Relaxed point defects in SnSe2 (Fd-3m)

Each is one defect in a periodic cell, named by the atoms that it adds and removes. Nearby atoms may have rearranged, and its site needn't be the most stable one. Unless it was free, the lattice is the bulk crystal's, which may come from another functional.

One Se vacancy (Se39Sn20), relaxed in r2SCAN:
59
Lattice="0 -10.9362 0 10.9362 5.4681 5.4681 -5.4681 -5.4681 10.9362" pbc="T T T"
Se 0.01 -2.72 0.026
Se 0.082 -8.174 0.075
Se -0.001 -5.505 2.729
Se 2.748 -2.896 2.731
Se 5.426 0.002 2.736
Se 0.086 -10.859 2.76
Sn -0.31 -8.175 2.753
Sn 2.762 -0.319 2.755
Se -0.001 -8.198 5.422
Se 0.042 -2.733 5.438
Se 2.737 -0.002 5.416
Se 5.473 -8.191 5.471
Se -2.728 -5.456 5.454
Sn 0.01 -5.464 5.466
Se 2.735 -5.497 5.488
Se 8.222 -5.45 5.481
Sn 2.762 -2.79 5.505
Se 5.47 -2.724 5.464
Sn 5.474 0.023 5.474
Se 8.2 0.018 5.484
Sn 8.202 2.753 5.481
Sn 10.93 5.461 5.464
Se -2.728 -13.663 8.048
Sn -2.715 -10.882 8.163
Se 0.002 -10.938 8.208
Se -2.716 -8.173 8.227
Se 2.722 -8.201 8.213
Sn 5.449 -8.177 8.201
Sn 2.727 -5.485 8.226
Se 5.448 -5.455 8.216
Se -0.003 -5.446 8.192
Sn 0.046 -2.723 8.155
Se 2.749 -2.734 8.213
Se 8.049 -2.721 8.2
Se 5.444 0.028 8.199
Sn 8.154 0.058 8.203
Se 8.198 2.76 8.204
Sn -2.705 -13.648 10.627
Se -2.717 -10.977 10.941
Sn 0.025 -10.939 10.95
Sn 2.745 -8.204 10.941
Se 5.468 -8.185 10.928
Se 2.73 -5.473 10.949
Sn 5.454 -5.458 10.944
Se 8.197 -5.422 10.922
Se -0.036 -2.741 10.935
Se 2.743 -10.938 10.954
Se 0.008 -8.213 10.968
Se -2.705 -5.395 11.018
Se 5.448 -2.721 10.975
Sn 8.151 -2.703 10.977
Se 0.027 -10.962 13.681
Sn 2.757 -10.941 13.679
Sn 0.062 -8.252 13.683
Se 2.759 -8.205 13.683
Se 5.506 -5.459 13.68
Se 2.753 -2.729 13.698
Sn 5.473 -2.731 13.702
Se 5.49 0.009 13.692
